Relaxed surfaces of BaMoO4 (I41/a)

Miller indices refer to the conventional cell with roughly a = 5.6 Å, c = 12.8 Å. A slab's termination, or an adsorbate's site, needn't be the most stable one. Unless it was free, the lattice is the bulk crystal's, which may come from another functional.

A (114) slab (10 Ba, 10 Mo and 40 O atoms), relaxed in r2SCAN:
60
Lattice="7.9401 0 0 3.9701 10.1867 0 0 0 30.2893" pbc="T T F"
O 8.092 8.897 8.111
Mo 7.202 8.799 9.596
Ba 10.837 8.936 9.556
O 5.629 9.719 9.644
O 3.712 1.947 9.755
O 6.863 7.108 9.896
O 6.577 1.311 10.189
O 3.185 6.451 10.439
O 5.483 3.911 10.744
Ba 1.231 1.969 10.764
Mo 5.112 2.206 10.774
O 8.451 9.312 10.783
O 2.356 4.113 11.977
Mo 2.844 5.825 12.038
Ba 6.803 5.711 12.122
O 3.584 9.076 12.166
O 4.635 1.746 12.437
O 9.387 6.725 12.65
O 7.525 3.069 12.793
O 6.331 8.301 12.781
O 4.262 5.985 13.111
O 1.53 0.787 13.156
Mo 4.957 9.283 13.273
Ba 8.92 9.324 13.339
Mo 7.034 2.64 14.439
Ba 3.05 2.741 14.446
O 6.601 0.926 14.571
O 7.452 5.971 14.799
O 5.633 3.641 14.881
O 4.493 8.776 14.904
O 3.447 0.122 15.385
O 2.307 5.257 15.408
O 8.428 2.928 15.49
O 9.28 7.973 15.718
Ba 4.891 6.158 15.843
Mo 8.846 6.258 15.851
Mo 6.953 9.802 17.016
Ba 10.93 9.761 16.951
O 6.411 8.111 17.134
O 3.679 2.914 17.178
O 1.609 0.598 17.508
O 8.355 5.83 17.496
O 6.494 2.173 17.639
O 3.305 7.153 17.853
O 8.326 10.009 18.124
Ba 9.077 3.187 18.167
Mo 5.096 3.073 18.251
O 5.584 4.786 18.312
O 2.457 4.987 19.545
Mo 2.828 6.692 19.515
Ba 6.709 6.93 19.525
O 11.4 9.773 19.507
O 4.755 2.447 19.85
O 9.303 7.588 20.1
O 1.077 1.791 20.393
O 4.228 6.951 20.534
O 6.282 9.366 20.645
Mo 0.738 0.1 20.693
Ba 9.013 10.149 20.733
O 7.789 0.001 22.178
